Relaxed structures from a DFT study of Sb on In's site beside a vacancy of Se in free-standing monolayer InSe

They can include metastable forms and reference structures, such as a clean host or a free molecule. Learned potentials proposed many of the starting structures, and made any amorphous part.

A slab (In71SbSe71, charge +2), relaxed in HSE06:
143
Lattice="24.2335 0 0 -12.1167 20.9868 0 0 0 21" pbc="T T F"
Se 4.089 2.329 7.807
Se 20.148 2.33 7.81
Se 2.023 5.862 7.85
Se -8.046 16.291 7.832
Se 8.051 16.292 7.832
Se 12.119 16.278 7.785
Se -10.071 19.793 7.842
Se -6.031 19.809 7.844
Se 6.035 19.809 7.845
Se 10.074 19.793 7.843
Se 0.001 2.241 7.906
Se 8.091 2.332 7.89
Se 12.119 2.331 7.894
Se 16.147 2.332 7.893
Se 6.068 5.837 7.89
Se 10.102 5.829 7.894
Se 14.137 5.829 7.896
Se 18.17 5.837 7.893
Se -2.02 5.862 7.851
Se -4.036 9.327 7.899
Se 0.002 9.336 7.887
Se 4.04 9.327 7.896
Se 8.078 9.325 7.889
Se 12.119 9.322 7.889
Se 16.16 9.325 7.892
Se -6.047 12.813 7.886
Se -2.015 12.822 7.89
Se 2.019 12.823 7.889
Se 6.051 12.814 7.884
Se 10.092 12.809 7.873
Se 14.146 12.809 7.874
Se -4.024 16.314 7.876
Se 0.002 16.319 7.886
Se 4.029 16.315 7.876
Se -2.01 19.819 7.888
Se 2.016 19.819 7.888
In 2.049 3.494 8.942
In 22.188 3.495 8.945
In 10.095 17.412 9.032
In 14.143 17.412 9.03
In 6.089 3.511 9.125
In 18.148 3.51 9.128
In 0.001 7.018 9.119
In 4.063 7.009 9.14
In 8.098 7.005 9.15
In 20.175 7.008 9.142
In -2.02 10.504 9.149
In 2.024 10.504 9.148
In 6.068 10.493 9.149
In 10.102 10.484 9.143
In 14.136 10.484 9.145
In -4.033 13.987 9.143
In 0.002 13.992 9.147
In 4.038 13.987 9.142
In 8.074 13.972 9.126
In 12.119 13.965 9.108
In 16.164 13.972 9.127
In -6.045 17.473 9.108
In -2.012 17.484 9.142
In 2.017 17.484 9.142
In 6.05 17.473 9.109
In 12.118 20.826 9.075
In -8.034 20.983 9.056
In -4.023 20.98 9.132
In 4.028 20.98 9.134
In 8.037 20.984 9.058
In 12.119 0 9.15
In 10.113 3.504 9.151
In 14.125 3.504 9.152
In 12.119 6.998 9.153
In 16.14 7.005 9.153
In 18.169 10.493 9.152
In 2.391 3.701 11.725
In 21.848 3.703 11.727
In 4.091 0.049 11.847
In 20.149 0.05 11.848
In 10.137 17.424 11.821
In 14.103 17.421 11.82
Sb 0.006 0.308 11.913
In 6.119 3.523 11.938
In 18.118 3.523 11.941
In 0.002 7.012 11.915
In -2.016 10.508 11.949
In 2.021 10.507 11.948
In 10.104 10.494 11.945
In 14.134 10.494 11.947
In -8.084 13.999 11.931
In -4.039 13.997 11.944
In 0.002 13.998 11.948
In 4.044 13.997 11.943
In 8.089 13.999 11.931
In 12.119 13.974 11.914
In -6.064 17.487 11.908
In -2.018 17.488 11.942
In 2.023 17.488 11.943
In 6.069 17.488 11.909
In -4.037 20.98 11.935
In 4.042 20.981 11.937
In 12.119 0 11.952
In 10.114 3.506 11.952
In 14.123 3.506 11.954
In 4.08 7.035 11.95
In 8.103 7.012 11.952
In 12.119 7.002 11.955
In 16.135 7.013 11.955
In 20.157 7.036 11.953
In 6.077 10.508 11.951
In 18.161 10.509 11.953
Se -10.211 19.892 12.977
Se 10.219 19.895 12.976
Se 4.026 2.336 13.194
Se 8.078 2.325 13.2
Se 12.118 2.329 13.215
Se 16.158 2.325 13.203
Se 20.212 2.338 13.196
Se -2.004 5.8 13.193
Se 2.01 5.799 13.191
Se 6.067 5.833 13.206
Se 10.1 5.83 13.214
Se 14.136 5.831 13.215
Se 18.171 5.834 13.209
Se -4.037 9.337 13.211
Se 0.003 9.308 13.197
Se 4.041 9.336 13.209
Se 8.084 9.335 13.211
Se 12.118 9.334 13.208
Se 16.153 9.336 13.214
Se -6.068 12.845 13.2
Se -2.02 12.831 13.205
Se 2.025 12.83 13.204
Se 6.073 12.845 13.198
Se 10.104 12.838 13.187
Se 14.134 12.839 13.187
Se -4.059 16.339 13.187
Se 0.002 16.329 13.202
Se 4.064 16.338 13.188
Se 12.12 16.336 13.16
Se -8.117 16.372 13.156
Se 8.123 16.372 13.156
Se -6.109 19.832 13.169
Se -2.03 19.822 13.199
Se 2.034 19.822 13.2
Se 6.115 19.832 13.17

A slab (In71SbSe71, charge +1, net moment 1 μB), relaxed in HSE06:
143
Lattice="24.2335 0 0 -12.1167 20.9868 0 0 0 21" pbc="T T F"
Se 0.038 2.325 7.752
Se 4.132 2.32 7.752
Se 2.033 5.891 7.779
Se -6.006 19.809 7.846
Se 8.13 2.329 7.874
Se 12.146 2.332 7.906
Se 16.169 2.331 7.927
Se 20.161 2.31 7.882
Se 6.083 5.849 7.865
Se 10.116 5.84 7.903
Se 14.141 5.837 7.92
Se 18.163 5.839 7.912
Se -2.038 5.864 7.866
Se -4.047 9.338 7.915
Se -0.002 9.346 7.874
Se 4.051 9.338 7.897
Se 8.089 9.344 7.909
Se 12.122 9.343 7.923
Se 16.154 9.342 7.926
Se -6.062 12.837 7.924
Se -2.016 12.826 7.909
Se 2.027 12.829 7.906
Se 6.067 12.831 7.924
Se 10.1 12.839 7.929
Se 14.137 12.84 7.926
Se -8.071 16.332 7.894
Se -4.021 16.317 7.899
Se 0.015 16.319 7.912
Se 4.052 16.323 7.924
Se 8.085 16.337 7.921
Se 12.103 16.326 7.879
Se -10.069 19.845 7.89
Se -1.985 19.815 7.9
Se 2.042 19.818 7.919
Se 6.076 19.816 7.917
Se 10.143 19.852 8.017
In -1.98 3.477 8.927
In 2.103 3.528 8.916
In 4.116 0.024 9.071
In 8.111 -0.001 9.132
In 0.081 0.056 9.128
In 6.104 3.508 9.087
In 0.021 7.013 9.091
In 4.052 6.996 9.115
In 8.095 7.009 9.148
In 2.025 10.496 9.147
In -6.036 17.494 9.135
In 14.127 17.486 9.101
In 12.139 0.002 9.165
In 20.174 0.003 9.2
In 10.129 3.507 9.151
In 14.145 3.507 9.173
In 18.167 3.517 9.167
In 12.122 7.01 9.172
In 16.144 7.014 9.177
In 20.17 7.014 9.157
In -6.065 10.509 9.179
In -2.014 10.498 9.157
In 6.066 10.497 9.17
In 10.101 10.505 9.178
In 14.134 10.509 9.182
In -8.079 14.008 9.175
In -4.03 13.994 9.167
In 0.008 13.989 9.165
In 4.042 13.989 9.175
In 8.078 14.002 9.182
In 12.118 14.006 9.173
In -2.004 17.485 9.159
In 2.029 17.485 9.174
In 6.063 17.486 9.185
In 10.108 17.46 9.195
In 4.054 20.98 9.176
In 2.096 3.269 11.715
In 21.935 3.591 11.737
In 4.125 0.048 11.863
In 8.095 0 11.936
Sb 0.13 0.701 11.92
In 6.106 3.51 11.889
In 0.014 6.938 11.884
In 4.002 6.904 11.918
In 8.082 7.004 11.949
In 2.015 10.46 11.946
In -6.056 17.5 11.933
In 14.055 17.539 11.89
In 12.128 0 11.965
In 10.121 3.506 11.95
In 14.136 3.508 11.973
In 18.141 3.517 11.974
In 12.114 7.011 11.973
In 16.138 7.018 11.978
In 20.157 7.015 11.961
In -6.072 10.518 11.981
In -2.006 10.474 11.956
In 6.043 10.461 11.97
In 10.094 10.505 11.978
In 14.13 10.517 11.983
In -8.101 14.044 11.977
In -4.035 13.991 11.966
In 0.004 13.976 11.966
In 4.034 13.973 11.974
In 8.071 13.998 11.984
In 12.112 14.021 11.978
In -2.016 17.482 11.96
In 2.021 17.479 11.974
In 6.059 17.482 11.987
In 10.102 17.518 11.984
In 4.052 20.973 11.976
In 8.085 20.967 11.989
Se -10.232 20.062 12.987
Se 1.954 5.583 13.062
Se -2.01 5.757 13.15
Se 10.21 19.909 13.106
Se 4.081 2.338 13.154
Se 8.087 2.334 13.181
Se 12.125 2.332 13.222
Se 16.163 2.329 13.229
Se 20.22 2.346 13.224
Se 6.051 5.811 13.176
Se 10.092 5.832 13.212
Se 14.133 5.837 13.231
Se 18.167 5.839 13.233
Se 0.004 9.243 13.182
Se 4.009 9.238 13.184
Se -4.036 9.326 13.22
Se 8.075 9.321 13.223
Se 12.115 9.34 13.232
Se 16.152 9.345 13.237
Se -2.018 12.802 13.215
Se 2.014 12.785 13.215
Se 6.051 12.799 13.223
Se 10.101 12.843 13.23
Se -6.076 12.862 13.222
Se 14.131 12.857 13.232
Se -4.053 16.331 13.208
Se -0.004 16.31 13.22
Se 4.038 16.309 13.23
Se 8.087 16.338 13.241
Se -8.137 16.432 13.178
Se 12.126 16.367 13.239
Se -6.067 19.831 13.189
Se -2.02 19.821 13.206
Se 2.027 19.817 13.225
Se 6.072 19.819 13.248

A slab (In71SbSe71, charge +1, net moment 1 μB), relaxed in HSE06:
143
Lattice="24.2335 0 0 -12.1167 20.9868 0 0 0 21" pbc="T T F"
Se 0.001 2.222 7.822
Se 4.041 2.334 7.841
Se 20.192 2.334 7.841
Se -8.047 16.283 7.829
Se 8.047 16.283 7.829
Se 12.117 16.251 7.774
Se -6.044 19.816 7.843
Se 6.044 19.816 7.844
Se 8.065 2.34 7.915
Se 12.117 2.341 7.925
Se 16.169 2.34 7.916
Se 6.049 5.828 7.896
Se 10.092 5.819 7.917
Se 14.141 5.819 7.917
Se 18.185 5.828 7.896
Se -1.999 5.859 7.863
Se 1.999 5.859 7.863
Se -4.028 9.328 7.892
Se 4.028 9.328 7.892
Se 8.068 9.307 7.897
Se 12.117 9.3 7.899
Se 16.166 9.307 7.897
Se 0 9.356 7.878
Se -6.044 12.809 7.88
Se -2.017 12.842 7.885
Se 2.017 12.842 7.885
Se 6.044 12.809 7.881
Se 10.086 12.787 7.871
Se 14.148 12.787 7.871
Se -4.031 16.329 7.88
Se 0 16.341 7.89
Se 4.031 16.329 7.88
Se -10.087 19.778 7.85
Se -2.018 19.836 7.899
Se 2.019 19.836 7.899
Se 10.087 19.778 7.851
In -1.985 3.489 9.009
In 1.987 3.489 9.012
In 10.1 17.402 9.024
In 14.133 17.402 9.023
In 8.072 -0.001 9.144
In 16.161 -0.001 9.145
In -4.033 7 9.14
In 0 7.04 9.145
In 4.032 7 9.14
In -6.053 10.484 9.147
In -2.018 10.516 9.142
In 2.018 10.516 9.142
In 6.053 10.484 9.147
In 10.093 10.463 9.146
In 14.14 10.463 9.146
In 12.117 13.944 9.099
In -4.038 13.998 9.138
In 0 14.009 9.144
In 4.038 13.998 9.138
In 8.07 13.963 9.119
In 16.164 13.963 9.119
In -6.059 17.486 9.109
In -2.019 17.5 9.146
In 2.019 17.5 9.146
In 6.059 17.486 9.109
In 12.117 20.871 9.086
In -8.057 20.981 9.066
In 8.057 20.981 9.067
In 12.117 0.005 9.166
In 6.039 3.504 9.151
In 10.091 3.495 9.179
In 14.142 3.495 9.179
In 18.194 3.504 9.151
In 8.071 6.985 9.162
In 12.117 6.978 9.17
In 16.162 6.985 9.162
In -1.746 3.598 11.835
In 1.739 3.594 11.838
In 10.134 17.378 11.808
In 14.099 17.379 11.808
In 8.046 0.011 11.946
In 16.188 0.011 11.947
In 4.035 0.066 11.853
In 20.199 0.066 11.853
In -4.024 7.009 11.941
In 4.023 7.008 11.941
In 0 7.086 11.947
In -6.056 10.495 11.948
In -2.023 10.536 11.942
In 2.023 10.536 11.942
In 6.056 10.495 11.948
In 10.093 10.465 11.946
In 14.141 10.465 11.946
In 12.117 13.94 11.904
In -4.049 14.017 11.937
In 0 14.023 11.944
In 4.049 14.017 11.937
In 8.08 13.98 11.922
In 16.153 13.98 11.921
In -6.085 17.511 11.909
In -2.028 17.512 11.945
In 2.028 17.512 11.945
In 6.086 17.511 11.909
In 12.117 0.01 11.965
Sb 0 0.246 11.974
In 5.949 3.509 11.953
In 10.067 3.493 11.98
In 14.166 3.493 11.981
In 18.283 3.51 11.954
In 8.062 6.981 11.963
In 12.116 6.976 11.971
In 16.171 6.982 11.964
Se -10.198 19.807 12.989
Se 10.199 19.807 12.989
Se 3.79 2.372 13.1
Se 20.442 2.373 13.101
Se 7.991 2.34 13.196
Se 12.117 2.338 13.22
Se 16.242 2.34 13.196
Se -1.978 5.848 13.19
Se 1.978 5.848 13.19
Se 6.017 5.827 13.212
Se 10.082 5.825 13.226
Se 14.151 5.825 13.226
Se 18.216 5.827 13.212
Se -4.025 9.338 13.197
Se 4.025 9.338 13.197
Se 8.066 9.319 13.207
Se 12.117 9.317 13.209
Se 16.167 9.319 13.207
Se 0 9.392 13.212
Se -6.064 12.838 13.19
Se 6.064 12.838 13.191
Se 10.096 12.814 13.177
Se 14.137 12.814 13.177
Se -2.028 12.865 13.197
Se 2.027 12.865 13.197
Se -8.116 16.344 13.15
Se 8.116 16.344 13.151
Se 12.117 16.29 13.152
Se -4.073 16.359 13.18
Se 0 16.355 13.198
Se 4.073 16.359 13.181
Se -6.143 19.85 13.172
Se -2.046 19.843 13.203
Se 2.046 19.843 13.203
Se 6.143 19.85 13.172

A slab (In71SbSe71), relaxed in HSE06:
143
Lattice="24.2335 0 0 -12.1167 20.9868 0 0 0 21" pbc="T T F"
Se -2.056 5.965 7.64
Se 20.052 2.314 7.656
Se -0.079 2.417 7.679
Se 16.067 2.327 7.834
Se 18.128 5.87 7.814
Se 8.048 2.318 7.946
Se 12.065 2.328 7.899
Se 2.041 5.837 7.877
Se 6.06 5.82 7.931
Se 10.075 5.836 7.927
Se 14.094 5.85 7.881
Se 4.061 9.329 7.926
Se 8.08 9.344 7.947
Se -4.062 9.375 7.86
Se 0.015 9.357 7.851
Se 12.101 9.358 7.932
Se 16.13 9.37 7.891
Se -2.016 12.842 7.903
Se 2.039 12.83 7.914
Se -6.069 12.858 7.929
Se 0.001 16.32 7.922
Se 4.05 16.324 7.912
Se -2.043 19.811 7.935
Se 1.991 19.811 7.899
Se 6.025 19.819 7.853
Se 10.099 19.897 7.933
Se 4.046 2.268 7.96
Se 6.09 12.85 7.956
Se 10.109 12.863 7.962
Se 14.131 12.868 7.957
Se -4.05 16.331 7.957
Se -8.097 16.373 8.001
Se 8.119 16.369 7.953
Se 12.166 16.37 7.973
Se -6.096 19.816 7.995
Se -10.16 19.881 8.149
In 22.042 3.618 8.83
In 1.938 3.458 8.988
In 18.116 3.511 9.013
In -4.049 7.012 9.044
In -0.049 6.997 9.037
In 16.132 0.009 9.118
In 20.129 0.076 9.078
In -0.087 0.212 9.141
In 14.087 3.511 9.126
In 16.125 7.023 9.111
In -2.019 10.496 9.12
In 12.098 0 9.164
In 6.042 3.496 9.199
In 10.069 3.5 9.178
In 4.046 6.996 9.174
In 8.069 7.005 9.191
In 12.097 7.016 9.167
In -6.072 10.513 9.151
In 2.022 10.493 9.152
In 6.064 10.511 9.2
In 10.095 10.523 9.202
In 14.127 10.523 9.182
In -8.074 14.021 9.214
In -4.032 13.991 9.186
In 0.009 13.986 9.167
In 4.046 14.002 9.182
In 8.099 14.037 9.215
In 12.123 14.036 9.223
In -2.016 17.481 9.193
In 2.024 17.486 9.165
In 6.058 17.517 9.158
In 10.144 17.557 9.171
In -4.054 20.972 9.211
In -6.054 17.488 9.256
In -10.093 17.494 9.359
In -8.06 20.979 9.356
In 22.066 3.28 11.59
Sb -0.222 1.108 11.84
In 2.114 3.277 11.828
In 18.099 3.518 11.814
In -0.024 6.874 11.832
In 20.245 6.885 11.849
In 16.169 0.013 11.92
In 20.175 0.076 11.879
In 14.099 3.51 11.924
In 16.14 7.013 11.909
In -6.031 10.444 11.949
In -1.996 10.429 11.919
In 2.016 10.444 11.95
In 6.064 3.474 12
In 10.084 3.498 11.977
In 4.024 6.928 11.972
In 8.069 7.001 11.991
In 12.105 7.013 11.966
In 6.06 10.5 12.002
In 10.095 10.524 12.002
In 14.136 10.514 11.981
In -4.004 13.947 11.985
In -8.038 13.976 12.013
In 0.023 13.957 11.967
In 4.054 13.99 11.98
In 12.132 14.048 12.024
In 8.127 14.078 12.017
In -1.985 17.464 11.992
In 2.05 17.48 11.964
In 6.092 17.522 11.954
In 10.265 17.658 11.961
In -4.022 20.954 12.009
In 0.015 20.982 11.963
In -6.016 17.454 12.059
In -10.022 17.557 12.158
In -8.102 20.861 12.153
Se -1.982 5.564 13.008
Se 10.352 20.241 12.994
Se 16.134 2.353 13.147
Se 20.102 2.398 13.098
Se 1.956 5.628 13.082
Se 18.174 5.819 13.104
Se -3.999 9.21 13.14
Se 0.004 9.191 13.141
Se 8.082 2.319 13.248
Se 12.113 2.333 13.213
Se 6.051 5.814 13.243
Se 10.095 5.834 13.229
Se 14.138 5.837 13.186
Se 4.026 9.276 13.215
Se 8.078 9.334 13.249
Se 12.117 9.338 13.233
Se 16.161 9.317 13.203
Se -1.98 12.746 13.206
Se -6.014 12.758 13.23
Se 2.04 12.777 13.213
Se 6.091 12.86 13.233
Se 0.047 16.291 13.224
Se 4.084 16.333 13.218
Se 8.185 16.484 13.194
Se -1.973 19.802 13.24
Se 2.056 19.824 13.198
Se 6.098 19.862 13.184
Se 4.04 2.306 13.274
Se 14.145 12.835 13.251
Se 10.11 12.856 13.264
Se -8.005 16.258 13.319
Se -3.972 16.266 13.26
Se 12.121 16.37 13.307
Se -5.973 19.778 13.32
Se -10.088 19.808 13.36

A slab (In71SbSe71), relaxed in HSE06:
143
Lattice="24.2335 0 0 -12.1167 20.9868 0 0 0 21" pbc="T T F"
Se 4.183 2.308 7.645
Se 2.056 5.957 7.633
Se 0.082 2.408 7.668
Se 8.168 2.32 7.823
Se 6.107 5.864 7.802
Se -0.015 9.35 7.844
Se -6.022 19.81 7.844
Se 12.171 2.322 7.888
Se 16.188 2.312 7.937
Se -2.039 5.83 7.876
Se 10.141 5.844 7.869
Se 14.161 5.83 7.918
Se 18.175 5.814 7.926
Se -4.06 9.323 7.922
Se 16.156 9.338 7.942
Se 4.061 9.368 7.851
Se 8.105 9.364 7.88
Se 12.135 9.352 7.922
Se -2.038 12.823 7.909
Se 2.016 12.835 7.895
Se 6.07 12.851 7.918
Se 10.105 12.861 7.947
Se -4.049 16.316 7.907
Se 0 16.313 7.914
Se 4.051 16.325 7.946
Se -8.117 16.362 7.946
Se -1.989 19.804 7.889
Se 2.044 19.805 7.924
Se -10.097 19.888 7.926
Se 20.191 2.263 7.959
Se -6.088 12.843 7.952
Se 14.127 12.856 7.955
Se 8.099 16.367 7.992
Se 12.069 16.364 7.966
Se 6.099 19.81 7.986
Se 10.163 19.875 8.143
In 2.192 3.611 8.822
In -1.931 3.449 8.98
In 6.119 3.504 9.002
In 0.052 6.992 9.032
In 4.051 7.004 9.035
In 8.104 0.002 9.108
In 4.109 0.068 9.066
In 0.092 0.206 9.135
In 10.148 3.505 9.115
In 8.11 7.016 9.099
In -2.02 10.486 9.148
In 2.02 10.489 9.113
In 6.073 10.506 9.141
In 14.166 3.493 9.169
In 18.192 3.491 9.193
In 12.138 7.01 9.157
In 16.165 6.999 9.184
In 20.188 6.99 9.17
In -6.063 10.505 9.196
In 10.108 10.517 9.171
In 14.14 10.516 9.195
In -8.097 14.03 9.21
In -4.045 13.995 9.178
In -0.007 13.979 9.16
In 4.034 13.984 9.175
In 8.075 14.014 9.203
In 12.112 14.029 9.215
In -6.057 17.51 9.152
In -2.023 17.48 9.157
In 2.017 17.475 9.183
In 6.055 17.481 9.245
In 14.092 17.548 9.166
In 0.02 20.98 9.153
In 4.055 20.966 9.2
In 10.095 17.487 9.352
In 8.063 20.97 9.35
In 2.162 3.269 11.583
Sb 0.217 1.096 11.836
In 22.118 3.281 11.821
In 6.135 3.511 11.803
In 0.027 6.87 11.827
In 3.99 6.876 11.839
In 8.067 0.006 11.91
In 4.062 0.069 11.866
In 10.135 3.503 11.912
In 8.095 7.007 11.897
In -2.015 10.438 11.946
In 1.998 10.423 11.911
In 6.031 10.437 11.938
In -6.09 17.516 11.948
In 14.15 3.491 11.967
In 18.168 3.469 11.993
In 20.207 6.925 11.968
In 12.129 7.006 11.956
In 16.165 6.995 11.984
In -6.059 10.494 11.997
In 10.098 10.507 11.97
In 14.139 10.517 11.995
In 4.005 13.94 11.974
In -4.052 13.983 11.976
In -0.022 13.951 11.96
In 8.038 13.968 12.001
In 12.102 14.041 12.016
In -8.125 14.071 12.012
In 6.017 17.448 12.048
In -2.049 17.474 11.957
In 1.986 17.458 11.982
In 13.973 17.648 11.955
In 4.021 20.947 11.999
In -0.014 20.976 11.952
In 8.103 20.852 12.148
In 10.021 17.55 12.152
Se 1.984 5.555 12.999
Se -10.344 20.229 12.982
Se 8.1 2.347 13.136
Se 4.132 2.391 13.087
Se -1.956 5.628 13.078
Se 6.061 5.813 13.093
Se -0.002 9.186 13.136
Se 4 9.202 13.13
Se 12.121 2.326 13.202
Se 16.151 2.311 13.24
Se 10.096 5.83 13.174
Se 14.138 5.826 13.22
Se 18.182 5.808 13.239
Se -4.025 9.271 13.212
Se 8.073 9.31 13.192
Se 12.116 9.331 13.224
Se 16.155 9.327 13.243
Se 1.982 12.741 13.198
Se 6.014 12.75 13.22
Se -2.038 12.772 13.208
Se 10.088 12.828 13.241
Se -6.09 12.853 13.229
Se -4.082 16.327 13.212
Se -0.045 16.285 13.216
Se 3.974 16.26 13.249
Se -8.181 16.475 13.19
Se -2.053 19.818 13.189
Se 1.973 19.796 13.229
Se -6.095 19.857 13.175
Se 20.195 2.3 13.265
Se 14.124 12.849 13.257
Se 8.003 16.249 13.308
Se 12.113 16.363 13.299
Se 5.971 19.772 13.31
Se 10.076 19.793 13.367

A slab (In71SbSe71), relaxed in HSE06:
143
Lattice="24.2335 0 0 -12.1167 20.9868 0 0 0 21" pbc="T T F"
Se 2.059 5.962 7.637
Se 4.185 2.314 7.652
Se 0.083 2.413 7.679
Se 8.171 2.324 7.828
Se 6.111 5.869 7.807
Se -0.011 9.355 7.849
Se 12.174 2.326 7.894
Se 16.192 2.316 7.944
Se -2.037 5.835 7.879
Se 10.145 5.848 7.875
Se 14.164 5.835 7.925
Se 18.178 5.818 7.932
Se -4.056 9.327 7.928
Se 16.159 9.342 7.948
Se 4.065 9.373 7.855
Se 8.109 9.369 7.886
Se 12.138 9.357 7.929
Se -2.035 12.827 7.915
Se 2.02 12.84 7.9
Se 6.074 12.856 7.925
Se -4.046 16.32 7.913
Se 0.003 16.317 7.92
Se -6.02 19.814 7.851
Se -1.986 19.807 7.895
Se 2.048 19.809 7.931
Se -10.097 19.894 7.938
Se 20.193 2.269 7.962
Se -6.085 12.847 7.958
Se 10.109 12.867 7.955
Se 14.129 12.86 7.963
Se 4.055 16.33 7.954
Se -8.116 16.367 7.955
Se 8.102 16.371 7.998
Se 12.075 16.369 7.972
Se 6.1 19.814 7.993
Se 10.165 19.879 8.154
In 2.195 3.616 8.83
In -1.931 3.457 8.989
In 6.124 3.509 9.007
In 0.054 6.996 9.037
In 4.054 7.009 9.038
In 8.107 0.006 9.114
In 4.112 0.074 9.072
In 0.09 0.212 9.146
In 10.152 3.509 9.12
In 8.114 7.021 9.105
In 2.023 10.494 9.117
In 6.076 10.51 9.146
In 14.169 3.498 9.175
In 18.195 3.495 9.2
In 12.141 7.014 9.163
In 16.168 7.004 9.191
In 20.191 6.995 9.175
In -6.06 10.509 9.202
In -2.017 10.49 9.154
In 10.112 10.522 9.178
In 14.143 10.52 9.202
In -8.094 14.033 9.217
In -4.042 13.999 9.184
In -0.004 13.984 9.166
In 4.038 13.988 9.182
In 8.078 14.019 9.211
In 12.115 14.035 9.223
In -6.053 17.514 9.159
In -2.019 17.483 9.163
In 2.02 17.479 9.19
In 14.094 17.553 9.177
In 0.023 20.984 9.16
In 4.058 20.97 9.208
In 6.059 17.486 9.254
In 10.099 17.488 9.357
In 8.062 20.979 9.355
In 2.167 3.272 11.591
Sb 0.219 1.103 11.849
In 22.127 3.279 11.831
In 6.139 3.516 11.808
In 0.03 6.874 11.831
In 3.995 6.882 11.842
In 8.07 0.009 11.917
In 4.065 0.073 11.871
In 10.139 3.507 11.918
In 8.098 7.011 11.902
In 2.001 10.427 11.915
In 6.035 10.441 11.944
In 14.153 3.495 11.974
In 18.172 3.473 12
In 20.212 6.928 11.973
In 12.132 7.01 11.963
In 16.168 6.999 11.991
In -2.011 10.442 11.951
In -6.055 10.498 12.004
In 10.102 10.512 11.977
In 14.142 10.521 12.002
In 4.009 13.944 11.981
In -4.049 13.987 11.982
In -0.018 13.955 11.966
In 8.041 13.974 12.01
In 12.107 14.047 12.025
In -8.121 14.074 12.019
In -6.087 17.52 11.955
In -2.045 17.477 11.963
In 1.99 17.462 11.989
In 13.974 17.655 11.966
In -0.011 20.98 11.959
In 4.026 20.951 12.007
In 6.022 17.453 12.058
In 10.025 17.553 12.155
In 8.107 20.859 12.151
Se 1.988 5.561 13.003
Se -10.341 20.233 12.99
Se 4.137 2.394 13.092
Se 8.103 2.351 13.142
Se -1.951 5.63 13.083
Se 6.065 5.817 13.098
Se 0.002 9.19 13.141
Se 4.004 9.206 13.135
Se 12.124 2.33 13.208
Se 16.154 2.316 13.246
Se 10.099 5.834 13.18
Se 14.141 5.831 13.226
Se 18.186 5.812 13.244
Se -4.02 9.274 13.218
Se 8.077 9.314 13.198
Se 12.12 9.335 13.231
Se 16.159 9.331 13.25
Se 1.986 12.744 13.204
Se -2.034 12.776 13.214
Se 6.018 12.753 13.226
Se 10.092 12.833 13.247
Se -6.086 12.857 13.236
Se -4.078 16.331 13.219
Se -0.041 16.289 13.222
Se -8.178 16.479 13.196
Se -2.05 19.822 13.195
Se 1.977 19.8 13.236
Se -6.092 19.861 13.182
Se 20.197 2.305 13.272
Se 14.127 12.853 13.264
Se 3.978 16.264 13.256
Se 8.008 16.254 13.317
Se 12.116 16.368 13.308
Se 5.977 19.777 13.318
Se 10.086 19.801 13.363
